Relaxed structures from a DFT study of F on O's site in amorphous In-Ga oxide (In:Ga = 1:1)

They can include metastable forms and reference structures, such as a clean host or a free molecule. Learned potentials proposed many of the starting structures, and made any amorphous part.

A periodic cell (FGa36In36O107, charge +1), relaxed in r2SCAN:
180
Lattice="13.1634 0 0 0 13.1634 0 0 0 13.1634" pbc="T T T"
In 8.684 6.764 0.128
O 11.762 10.64 0.329
O 11.769 3.138 0.376
In 0.708 10.129 0.442
Ga 8.566 12.166 0.491
Ga 2.095 0.435 0.617
O 7.495 5.131 0.69
O 2.607 9.209 0.689
O 6.73 12.586 0.763
O 10.318 5.515 0.883
O 10.326 8.135 0.911
O 10.176 0.063 1.037
O 1.445 12.015 1.122
O 3.86 0.76 1.178
O 1.105 1.873 1.232
O 6.13 2.692 1.165
O 9.316 2.8 1.365
Ga 5.478 5.436 1.5
Ga 4.395 2.453 1.711
O 3.922 4.27 1.733
In 2.736 7.318 1.664
Ga 5.922 8.579 1.69
In 4.87 12.021 1.683
Ga 10.817 3.818 1.916
O 4.802 7.147 1.908
O 7.592 7.721 1.926
O 9.116 11.091 1.889
Ga 11.101 6.754 2.164
In 11.256 11.521 2.248
Ga 9.744 1.103 2.499
In 9.07 9.195 2.516
O 1.762 5.706 2.571
O 0.27 10.165 2.593
O 5.641 10.19 2.553
In 7.606 3.372 2.663
O 7.981 1.275 2.881
O 11.801 5.093 2.888
Ga 1.232 11.81 3.042
O 12.748 12.741 2.963
In 0.129 1.593 3.085
O 11.161 2.259 3.11
O 6.5 5.179 3.07
O 3.202 11.522 3.079
Ga 2.693 4.153 3.183
O 12.621 7.46 3.238
O 9.752 7.351 3.422
O 3.914 2.353 3.481
Ga 7.968 6.318 3.457
O 2.454 8.358 3.539
Ga 0.243 5.677 3.568
O 1.009 3.452 3.744
O 9.099 4.756 3.705
O 5.527 12.66 3.822
Ga 0.652 8.884 3.87
O 10.675 10.1 3.87
O 10.133 13.011 3.957
Ga 3.253 9.971 4.068
O 1.721 0.272 4.238
O 7.728 9.589 4.162
Ga 6.291 10.844 4.265
In 3.756 0.411 4.513
In 7.219 0.655 4.653
O 6.636 2.752 4.65
O 3.615 4.666 4.695
O 1.598 10.414 4.883
Ga 4.894 3.349 5.043
In 10.994 8.281 4.986
In 10.761 1.482 5.168
O 7.511 7.056 5.151
O 4.763 9.94 5.155
In 9.581 11.4 5.242
O 12.789 1.516 5.25
O 7.534 11.865 5.338
Ga 9.928 4.971 5.401
O 0.774 5.564 5.383
O 12.989 8.543 5.652
In 0.34 3.446 5.813
Ga 8.029 8.736 5.75
O 4.271 1.861 5.947
O 11.088 3.561 5.942
O 11.031 6.397 5.907
Ga 1.07 0.41 6.037
O 8.819 1.563 5.987
O 4.787 6.9 6.224
In 2.953 5.812 6.262
O 9.651 9.405 6.336
O 5.713 4.386 6.525
O 8.423 4.953 6.49
Ga 6.72 5.988 6.468
Ga 4.968 8.658 6.497
O 13.123 12.239 6.552
F 6.51 0.95 6.729
In 0.517 10.252 6.683
In 7.491 3.122 6.779
O 2.886 12.794 6.799
O 10.267 12.693 6.896
O 1.433 2.032 6.984
In 12.901 6.585 6.986
O 6.739 9.051 6.996
O 1.766 6.963 7.594
In 3.379 1.556 7.734
Ga 9.373 0.924 7.765
O 3.118 4.355 7.813
O 13.076 4.385 7.768
O 4.168 9.262 8.036
O 5.586 11.54 8.016
In 11.181 3.532 8.119
O 9.225 2.739 8.234
O 12.036 10.249 8.196
In 3.386 11.24 8.155
In 11.918 12.424 8.228
O 6.575 6.327 8.31
Ga 6.329 13.151 8.296
Ga 6.67 10.131 8.504
O 1.554 10.252 8.461
In 5.014 4.925 8.628
O 11.419 1.421 8.652
O 6.761 3.407 8.846
O 12.274 7.478 8.765
O 8.013 0.344 8.903
In 10.153 9.76 8.917
O 5.115 1.141 8.962
O 9.418 7.811 9.028
In 1.405 3.627 9.087
O 8.288 10.604 9.14
O 10.429 5.005 9.378
Ga 2.136 6.694 9.365
O 2.532 1.962 9.573
Ga 10.826 6.779 9.632
O 0.265 13.03 9.623
O 3.999 6.708 9.689
Ga 4.437 8.478 9.721
In 0.134 9.329 9.785
In 7.643 7.186 9.895
O 6.273 8.879 9.879
O 10.535 11.896 9.854
In 8.61 3.779 9.954
O 3.285 12.224 10.023
Ga 5.757 2.438 10.132
Ga 12.423 1.302 10.279
O 4.573 3.831 10.393
O 1.838 5.188 10.365
In 8.527 12.286 10.527
O 1.248 7.781 10.567
O 0.003 2.907 10.673
Ga 1.564 12.307 10.709
O 6.35 11.696 10.826
O 11.376 9.457 10.895
O 3.679 9.585 10.883
O 7.817 5.415 10.995
Ga 3.146 1.822 11.272
Ga 4.682 12.316 11.271
O 10.002 3.262 11.404
O 0.589 10.892 11.413
O 7.003 2.838 11.521
O 10.824 6.829 11.523
O 4.891 1.069 11.569
In 11.606 11.564 11.651
O 11.676 0.524 11.765
In 3.448 5.029 11.786
O 8.064 8.04 11.816
In 7.046 9.847 11.764
O 1.973 0.506 11.934
In 11.169 4.814 12.126
Ga 0.868 6.823 12.145
O 8.509 0.518 12.189
O 8.78 10.984 12.2
Ga 6.773 4.542 12.268
O 2.68 3.161 12.427
O 13.157 5.24 12.501
Ga 11.321 8.465 12.496
Ga 3.873 9.709 12.656
In 10.245 1.714 12.766
In 0.601 3.213 12.792
O 5.225 5.365 12.761
In 6.656 1.252 12.941
O 2.509 6.522 12.896
O 4.12 11.558 12.866
O 13.077 8.166 13.031
O 5.615 9.149 13.113

A periodic cell (FGa36In36O107, charge +1), relaxed in HSE06:
180
Lattice="13.1634 0 0 0 13.1634 0 0 0 13.1634" pbc="T T T"
In 8.658 6.804 0.153
O 11.755 3.157 0.378
O 11.811 10.738 0.368
In 0.702 10.121 0.475
Ga 8.532 12.187 0.5
Ga 2.092 0.458 0.611
O 7.471 5.174 0.627
O 2.594 9.188 0.659
O 6.713 12.643 0.787
O 10.294 5.546 0.884
O 10.334 8.147 0.881
O 10.141 0.098 1.035
O 1.491 12.014 1.1
O 3.847 0.771 1.2
O 1.082 1.878 1.216
O 6.141 2.682 1.204
O 9.312 2.827 1.381
Ga 5.492 5.428 1.476
In 2.752 7.32 1.665
Ga 5.923 8.588 1.677
In 4.851 12.037 1.681
Ga 4.416 2.443 1.763
O 3.939 4.254 1.777
Ga 10.814 3.839 1.919
O 4.816 7.143 1.885
O 7.602 7.75 1.91
O 9.115 11.112 1.881
Ga 11.101 6.779 2.153
In 11.237 11.579 2.246
Ga 9.749 1.134 2.499
In 9.072 9.226 2.51
O 5.636 10.211 2.514
O 1.771 5.724 2.596
O 0.328 10.187 2.634
In 7.61 3.375 2.692
O 11.824 5.125 2.843
O 8.007 1.311 2.93
O 12.767 12.773 2.903
O 6.541 5.188 3.031
Ga 1.248 11.841 2.993
In 0.123 1.61 3.079
O 11.166 2.285 3.107
O 3.193 11.516 3.102
Ga 2.69 4.175 3.2
O 12.621 7.491 3.243
O 9.753 7.379 3.398
O 3.928 2.326 3.522
Ga 7.987 6.328 3.459
O 2.46 8.365 3.522
Ga 0.237 5.725 3.569
O 1.032 3.426 3.747
O 9.109 4.772 3.723
O 10.678 10.125 3.835
O 5.504 12.661 3.832
Ga 0.674 8.903 3.912
O 10.173 13.034 3.958
O 7.681 9.552 4.117
Ga 3.245 9.969 4.093
Ga 6.288 10.838 4.228
O 1.713 0.241 4.253
In 3.739 0.398 4.537
In 7.181 0.651 4.643
O 6.613 2.747 4.679
O 3.589 4.638 4.735
In 10.988 8.295 4.967
O 1.637 10.333 4.986
Ga 4.862 3.315 5.081
O 4.784 9.928 5.13
In 10.75 1.527 5.154
O 12.775 1.524 5.244
O 7.529 7.042 5.155
In 9.606 11.415 5.223
O 7.566 11.858 5.253
Ga 9.921 4.979 5.427
O 0.754 5.556 5.375
O 12.953 8.559 5.667
Ga 8.017 8.744 5.714
In 0.378 3.434 5.807
O 11.068 3.558 5.948
O 11.028 6.408 5.886
Ga 1.033 0.391 6.028
O 8.793 1.56 5.95
O 4.285 1.813 5.986
O 4.788 6.912 6.2
O 9.64 9.414 6.248
In 2.961 5.832 6.272
O 5.701 4.385 6.535
O 8.407 4.935 6.496
Ga 6.71 5.984 6.461
Ga 4.98 8.666 6.487
O 13.101 12.231 6.594
F 6.536 0.881 6.748
In 0.487 10.246 6.726
In 7.476 3.12 6.768
O 2.877 12.748 6.826
O 1.46 2.002 6.939
O 10.247 12.69 6.918
In 12.891 6.576 6.971
O 6.749 9.061 6.983
O 1.747 6.958 7.582
Ga 9.239 0.865 7.69
In 3.353 1.481 7.746
O 13.092 4.347 7.753
O 3.108 4.408 7.825
O 4.154 9.245 8.017
O 5.58 11.506 8.031
In 11.206 3.462 8.106
O 9.255 2.643 8.24
In 3.373 11.202 8.166
O 6.563 6.334 8.295
O 12.019 10.267 8.256
In 11.894 12.453 8.267
Ga 6.284 13.121 8.332
Ga 6.703 10.124 8.499
O 1.544 10.226 8.482
In 5.01 4.939 8.619
O 11.577 1.447 8.678
O 6.79 3.382 8.825
O 12.275 7.45 8.75
O 7.978 0.284 8.908
O 5.102 1.146 8.97
O 9.435 7.823 9.045
In 1.419 3.649 9.092
In 10.179 9.769 9.061
O 8.305 10.588 9.175
O 10.399 4.974 9.274
Ga 2.132 6.7 9.352
O 2.536 1.982 9.562
Ga 10.825 6.729 9.578
O 3.99 6.721 9.662
Ga 4.446 8.479 9.702
O 0.258 12.967 9.687
In 0.141 9.331 9.809
In 8.634 3.766 9.914
In 7.653 7.184 9.867
O 6.281 8.868 9.858
O 10.536 11.904 9.924
O 3.296 12.203 10.025
Ga 5.759 2.455 10.113
Ga 12.497 1.305 10.31
O 4.59 3.855 10.37
O 1.845 5.202 10.364
O 1.232 7.768 10.563
In 8.52 12.285 10.556
O 0.068 2.905 10.71
Ga 1.59 12.267 10.733
O 6.342 11.69 10.822
O 7.781 5.395 10.905
O 11.391 9.47 10.935
O 3.692 9.568 10.878
Ga 3.139 1.817 11.264
Ga 4.687 12.32 11.279
O 9.987 3.303 11.415
O 0.61 10.864 11.442
O 6.981 2.845 11.515
O 10.843 6.793 11.471
O 4.883 1.069 11.57
In 7.031 9.83 11.746
In 11.671 11.607 11.681
O 11.691 0.561 11.785
In 3.434 5.017 11.779
O 8.058 8.024 11.795
O 1.996 0.488 11.93
O 8.497 0.537 12.188
Ga 6.764 4.572 12.21
In 11.158 4.823 12.171
Ga 0.874 6.821 12.15
O 8.711 10.989 12.225
O 2.673 3.159 12.41
O 13.15 5.245 12.503
Ga 11.323 8.391 12.457
Ga 3.871 9.705 12.648
In 10.235 1.734 12.755
In 0.599 3.233 12.799
O 5.199 5.324 12.752
In 6.644 1.283 12.935
O 2.5 6.496 12.913
O 4.139 11.548 12.868
O 13.068 8.163 13.028
O 5.613 9.138 13.096

A periodic cell (FGa36In36O107, charge -1), relaxed in r2SCAN:
180
Lattice="13.1634 0 0 0 13.1634 0 0 0 13.1634" pbc="T T T"
In 8.67 6.74 0.153
O 11.747 10.605 0.269
In 0.714 10.096 0.442
O 11.789 3.174 0.476
Ga 8.579 12.179 0.471
Ga 2.087 0.387 0.569
O 7.47 5.093 0.726
O 2.605 9.166 0.704
O 6.692 12.512 0.651
O 10.297 5.534 0.898
O 10.337 8.14 0.913
O 5.945 2.754 0.984
O 10.253 0.062 1.094
O 3.836 0.701 1.141
O 1.342 12.015 1.091
O 1.063 1.804 1.236
Ga 4.103 2.629 1.266
O 9.298 2.837 1.354
Ga 5.511 5.542 1.476
O 3.935 4.524 1.645
In 4.846 11.995 1.603
In 2.745 7.291 1.692
Ga 5.936 8.623 1.689
O 4.808 7.222 1.939
O 7.597 7.765 1.876
O 9.099 11.093 1.866
Ga 10.769 3.819 1.998
Ga 11.099 6.776 2.175
In 11.253 11.518 2.189
Ga 9.7 1.103 2.519
In 7.484 3.387 2.487
O 1.691 5.708 2.538
In 9.056 9.199 2.509
O 5.674 10.233 2.536
O 0.243 10.138 2.583
O 7.894 1.227 2.678
O 11.742 5.12 2.923
O 3.447 2.471 3.008
O 3.14 11.47 2.99
Ga 1.187 11.796 3.031
O 12.706 12.723 2.991
In 0.085 1.595 3.111
Ga 2.67 4.188 3.134
O 6.518 5.275 3.069
O 11.104 2.256 3.157
O 12.592 7.451 3.285
O 9.72 7.347 3.424
Ga 8.009 6.29 3.523
Ga 0.216 5.601 3.606
O 2.427 8.356 3.573
O 0.869 3.553 3.745
O 9.098 4.718 3.739
O 5.423 12.713 3.706
O 10.662 10.078 3.823
Ga 0.626 8.879 3.891
O 10.078 13.011 3.938
In 3.679 0.658 4.072
Ga 3.204 9.996 4.081
O 1.678 0.26 4.214
O 6.349 2.742 4.204
O 7.729 9.624 4.191
Ga 6.25 10.883 4.24
In 7.077 0.753 4.495
O 3.623 4.753 4.631
O 1.545 10.446 4.882
Ga 4.909 3.478 5.032
In 10.987 8.269 4.992
O 4.744 9.939 5.135
In 9.503 11.381 5.135
In 10.734 1.403 5.243
O 7.543 7.054 5.215
O 7.469 11.965 5.216
O 12.78 1.506 5.253
Ga 9.935 4.933 5.423
O 0.785 5.58 5.422
O 3.956 2.019 5.621
O 12.966 8.572 5.686
O 8.668 1.653 5.772
In 0.264 3.453 5.837
Ga 8.014 8.758 5.785
O 11.036 6.375 5.899
O 11.068 3.514 5.983
Ga 1.108 0.418 6.064
O 4.821 6.899 6.246
In 2.984 5.783 6.3
O 9.652 9.437 6.306
F 6.239 1.24 6.478
O 5.791 4.315 6.495
O 8.442 4.931 6.534
Ga 6.721 5.973 6.513
Ga 4.99 8.676 6.505
O 13.078 12.311 6.603
In 0.443 10.327 6.7
O 10.276 12.835 6.751
In 7.56 3.106 6.924
O 2.781 12.855 6.877
O 1.397 2.097 6.997
In 12.905 6.567 7.016
O 6.738 9.118 7.027
Ga 8.791 0.582 7.459
In 3.398 1.664 7.59
O 1.789 6.867 7.659
O 3.213 4.261 7.799
O 13.036 4.398 7.82
O 4.207 9.288 8.05
O 5.586 11.651 8.029
In 11.132 3.412 8.149
In 3.399 11.292 8.126
Ga 6.464 0.124 8.19
O 12.001 10.354 8.247
O 9.228 2.409 8.279
In 11.833 12.589 8.254
O 6.553 6.256 8.35
O 1.575 10.192 8.415
Ga 6.624 10.228 8.571
O 5.058 1.248 8.707
O 11.868 1.558 8.739
O 12.221 7.513 8.728
In 5.041 4.782 8.754
O 6.798 3.452 8.915
In 10.139 9.807 8.982
In 1.376 3.551 9.064
O 9.413 7.837 9.058
O 8.296 10.728 9.072
O 10.339 4.979 9.276
Ga 2.179 6.613 9.429
O 2.497 1.897 9.543
Ga 10.807 6.739 9.605
O 4.046 6.636 9.681
Ga 4.491 8.421 9.694
O 7.247 0.738 9.842
In 0.159 9.319 9.76
O 0.21 12.846 9.785
In 7.662 7.118 9.905
O 6.32 8.827 9.857
O 10.468 12.022 9.877
In 8.659 3.639 10.019
Ga 5.948 2.163 10.111
O 3.316 12.113 10.051
Ga 12.638 1.292 10.409
O 1.96 5.06 10.387
O 4.592 3.571 10.508
O 1.164 7.668 10.546
In 8.431 12.375 10.542
O 6.291 11.443 10.81
Ga 1.633 12.241 10.77
O 0.195 2.889 10.864
O 3.587 9.368 10.888
O 11.387 9.489 10.88
O 7.925 5.375 11.046
Ga 3.267 1.873 11.192
Ga 4.723 12.241 11.267
O 10.162 3.233 11.391
O 4.935 0.969 11.522
O 10.911 6.812 11.496
O 0.666 10.796 11.456
O 7.099 2.849 11.567
In 11.674 11.604 11.594
O 8.117 8.003 11.819
In 7.09 9.787 11.799
O 2.032 0.531 11.895
O 11.789 0.539 11.862
In 3.518 4.976 11.853
In 11.214 4.823 12.208
Ga 0.882 6.818 12.189
O 8.781 11.006 12.162
O 8.585 0.527 12.34
Ga 6.782 4.517 12.266
Ga 11.328 8.507 12.497
O 0.056 5.219 12.57
Ga 3.857 9.625 12.629
O 2.927 3.035 12.682
O 5.313 5.527 12.665
In 10.326 1.713 12.821
O 4.05 11.481 12.826
In 6.675 1.242 12.949
In 0.661 3.212 12.909
O 2.541 6.509 12.892
O 13.069 8.142 13.058
O 5.611 9.127 13.107

A periodic cell (FGa36In36O107, charge -1), relaxed in HSE06:
180
Lattice="13.1634 0 0 0 13.1634 0 0 0 13.1634" pbc="T T T"
In 8.628 6.798 0.165
O 11.788 10.69 0.306
O 11.745 3.192 0.492
In 0.7 10.088 0.466
Ga 8.545 12.199 0.485
Ga 2.065 0.411 0.559
O 7.417 5.145 0.657
O 2.583 9.139 0.655
O 6.67 12.56 0.663
O 10.231 5.565 0.901
O 10.37 8.155 0.9
O 5.946 2.715 0.989
O 10.232 0.105 1.107
O 3.81 0.712 1.137
O 1.372 12.011 1.065
O 1.017 1.809 1.219
Ga 4.106 2.636 1.278
O 9.268 2.865 1.394
Ga 5.568 5.564 1.449
Ga 5.92 8.672 1.628
In 4.82 12.023 1.586
O 4.014 4.522 1.697
In 2.779 7.292 1.691
O 7.604 7.932 1.689
O 4.844 7.231 1.916
O 9.102 11.13 1.87
Ga 10.737 3.836 2.041
Ga 11.099 6.799 2.15
In 11.237 11.565 2.187
Ga 9.709 1.118 2.549
In 7.439 3.332 2.47
In 9.038 9.228 2.487
O 5.636 10.269 2.488
O 1.73 5.72 2.576
O 0.286 10.154 2.614
O 7.916 1.223 2.733
O 11.792 5.154 2.83
O 12.723 12.752 2.941
O 3.381 2.461 2.987
O 6.646 5.282 3.035
O 3.123 11.476 2.999
Ga 1.195 11.823 2.982
In 0.081 1.613 3.119
O 11.105 2.273 3.178
Ga 2.692 4.2 3.157
O 12.581 7.472 3.308
O 9.685 7.341 3.386
O 2.436 8.367 3.542
Ga 0.227 5.607 3.609
Ga 8.127 6.181 3.638
O 5.4 12.728 3.711
O 0.859 3.56 3.762
O 9.217 4.663 3.819
O 10.649 10.078 3.779
Ga 0.644 8.889 3.919
O 10.126 13.015 3.953
In 3.665 0.671 4.063
O 7.655 9.571 4.132
Ga 3.197 10.003 4.084
O 1.677 0.243 4.226
O 6.288 2.717 4.162
Ga 6.238 10.879 4.193
In 7.058 0.748 4.511
O 3.622 4.721 4.676
In 10.989 8.268 4.957
O 1.578 10.375 4.96
Ga 4.907 3.45 5.082
O 4.755 9.932 5.103
In 9.526 11.385 5.12
O 7.493 11.944 5.144
O 7.583 7.021 5.248
In 10.742 1.402 5.264
O 12.781 1.498 5.255
O 0.775 5.571 5.429
Ga 9.985 4.908 5.514
O 3.955 1.985 5.637
O 12.938 8.582 5.7
Ga 7.998 8.763 5.734
O 8.678 1.652 5.781
In 0.288 3.437 5.851
O 11.053 6.385 5.901
O 11.102 3.489 6.042
Ga 1.097 0.391 6.067
O 4.832 6.904 6.234
O 9.637 9.438 6.206
In 3.003 5.792 6.32
F 6.26 1.268 6.477
O 5.824 4.301 6.493
Ga 6.724 5.965 6.531
Ga 4.998 8.683 6.479
O 8.457 4.916 6.564
O 13.073 12.291 6.635
In 0.434 10.31 6.731
O 10.278 12.831 6.767
O 2.762 12.817 6.907
O 1.412 2.068 6.982
In 7.585 3.1 6.954
In 12.915 6.572 7.009
O 6.745 9.122 7.001
Ga 8.789 0.573 7.456
In 3.387 1.599 7.599
O 1.788 6.859 7.656
O 3.231 4.289 7.808
O 13.064 4.365 7.833
O 4.194 9.284 8.013
O 5.592 11.638 8.04
In 3.393 11.264 8.14
Ga 6.473 0.109 8.209
In 11.164 3.379 8.19
O 9.238 2.4 8.298
O 11.987 10.34 8.29
In 11.823 12.564 8.28
O 6.545 6.25 8.353
O 1.562 10.178 8.436
Ga 6.652 10.226 8.547
O 5.065 1.239 8.695
O 12.249 7.478 8.739
O 11.86 1.524 8.766
In 5.044 4.785 8.77
O 6.797 3.445 8.913
In 1.409 3.566 9.071
O 9.443 7.846 9.065
In 10.154 9.819 9.105
O 8.309 10.726 9.086
O 10.344 4.959 9.251
Ga 2.179 6.624 9.429
O 2.513 1.914 9.54
O 4.04 6.656 9.648
Ga 10.82 6.711 9.581
Ga 4.495 8.431 9.662
O 6.321 8.829 9.819
In 0.171 9.314 9.785
O 0.191 12.824 9.82
O 7.236 0.723 9.867
In 7.677 7.132 9.87
O 10.47 12.002 9.932
In 8.661 3.637 10.014
O 3.309 12.115 10.043
Ga 5.941 2.164 10.097
Ga 12.645 1.283 10.426
O 1.969 5.071 10.387
O 4.593 3.576 10.503
O 1.163 7.66 10.562
In 8.419 12.368 10.568
O 3.581 9.379 10.845
O 6.283 11.438 10.817
Ga 1.636 12.229 10.778
O 0.224 2.869 10.866
O 11.404 9.49 10.922
O 7.894 5.375 10.97
Ga 3.257 1.873 11.201
Ga 4.719 12.242 11.255
O 10.134 3.255 11.416
O 4.923 0.97 11.509
O 10.917 6.787 11.472
O 0.673 10.787 11.466
O 7.078 2.866 11.556
In 11.715 11.628 11.626
O 8.121 8.005 11.769
In 7.071 9.772 11.784
O 2.028 0.531 11.886
O 11.774 0.561 11.875
In 3.491 4.959 11.861
Ga 6.754 4.557 12.197
Ga 0.875 6.803 12.2
O 8.721 11.012 12.186
O 8.579 0.537 12.349
In 11.169 4.832 12.259
Ga 11.33 8.43 12.467
O 0.024 5.207 12.551
O 5.274 5.528 12.627
Ga 3.821 9.644 12.587
O 2.918 3.035 12.693
In 10.308 1.728 12.834
O 4.04 11.49 12.81
In 6.662 1.25 12.902
In 0.616 3.214 12.908
O 2.508 6.459 12.929
O 5.563 9.135 13.046
O 13.063 8.133 13.057
